Relaxed structures: P42/mnm GeO2(110) on F-43m CdSe(110)

3 cells of GeO2(110) on 2 of CdSe(110), with [1-10] along [001]; the film is strained by +0.2% and −1.8% in the plane and +0.1% along its normal. The learned potential PET-MAD placed the film on the substrate, for up to three pairs of terminations. DFT then relaxed up to 6 Å on each side of the interface, with the rest of the substrate held and the rest of the film rigid, and the same atoms of each slab alone.

The strained slab of P42/mnm GeO2(110) alone (36 Ge and 72 O atoms), relaxed in r2SCAN+rVV10:
108
Lattice="0 6.1109 0 -8.6421 0 0 0 0 32" pbc="T T F"
O -7.188 4.787 6.948
O -4.308 4.787 6.948
O -1.427 4.787 6.948
Ge -8.629 4.788 8.012
Ge -5.748 4.786 8.013
Ge -2.868 4.786 8.012
O -8.63 0.593 8.073
O -5.749 0.592 8.072
O -2.867 0.59 8.072
O -8.63 2.872 8.073
O -5.748 2.869 8.073
O -2.868 2.872 8.073
Ge -7.19 1.731 8.357
Ge -4.307 1.731 8.357
Ge -1.429 1.731 8.357
O -7.189 4.787 9.399
O -4.306 4.785 9.399
O -1.426 4.787 9.399
O -7.189 1.732 10.145
O -4.308 1.732 10.145
O -1.427 1.731 10.145
O -8.629 3.584 11.332
O -5.749 3.583 11.331
O -2.868 3.583 11.33
Ge -7.189 4.787 11.261
Ge -4.308 4.787 11.261
Ge -1.428 4.787 11.261
O -8.63 5.991 11.329
O -5.749 5.991 11.329
O -2.868 5.99 11.329
Ge -8.629 1.732 11.386
Ge -5.748 1.731 11.386
Ge -2.868 1.731 11.386
O -7.189 1.732 12.544
O -4.308 1.732 12.544
O -1.427 1.732 12.544
O -7.189 4.787 13.228
O -4.308 4.787 13.228
O -1.427 4.787 13.228
O -8.628 0.541 14.443
O -5.747 0.541 14.443
O -2.866 0.541 14.443
Ge -7.187 1.732 14.443
Ge -4.307 1.732 14.443
Ge -1.426 1.732 14.443
O -8.628 2.924 14.442
O -5.747 2.924 14.442
O -2.866 2.924 14.442
Ge -8.629 4.788 14.443
Ge -5.748 4.788 14.443
Ge -2.867 4.788 14.443
O -7.189 4.788 15.658
O -4.308 4.788 15.658
O -1.427 4.788 15.658
O -7.189 1.732 16.343
O -4.308 1.732 16.343
O -1.427 1.732 16.343
Ge -8.629 1.732 17.558
Ge -5.748 1.732 17.558
Ge -2.867 1.732 17.558
O -8.628 3.596 17.557
O -5.747 3.596 17.557
O -2.866 3.596 17.557
Ge -7.187 4.788 17.558
Ge -4.307 4.788 17.558
Ge -1.426 4.788 17.558
O -8.628 5.979 17.557
O -5.747 5.979 17.557
O -2.866 5.979 17.557
O -7.189 1.732 18.773
O -4.308 1.732 18.773
O -1.427 1.732 18.773
O -7.189 4.787 19.457
O -4.308 4.787 19.457
O -1.427 4.787 19.457
Ge -8.629 4.786 20.614
Ge -5.748 4.786 20.614
Ge -2.868 4.786 20.614
O -8.629 0.527 20.669
O -5.748 0.527 20.669
O -2.867 0.527 20.669
Ge -7.189 1.731 20.73
Ge -4.308 1.731 20.73
Ge -1.427 1.731 20.73
O -8.629 2.934 20.673
O -5.748 2.934 20.673
O -2.868 2.934 20.673
O -7.189 4.787 21.857
O -4.309 4.787 21.857
O -1.428 4.787 21.857
O -7.187 1.728 22.599
O -4.307 1.728 22.599
O -1.426 1.728 22.599
Ge -7.189 4.787 23.646
Ge -4.308 4.787 23.646
Ge -1.428 4.787 23.646
O -8.628 3.65 23.945
O -5.748 3.65 23.945
O -2.867 3.65 23.945
Ge -8.631 1.731 23.975
Ge -5.75 1.731 23.975
Ge -2.869 1.731 23.975
O -8.63 5.921 23.952
O -5.749 5.921 23.952
O -2.868 5.921 23.952
O -7.191 1.735 25.047
O -4.31 1.735 25.047
O -1.429 1.735 25.047
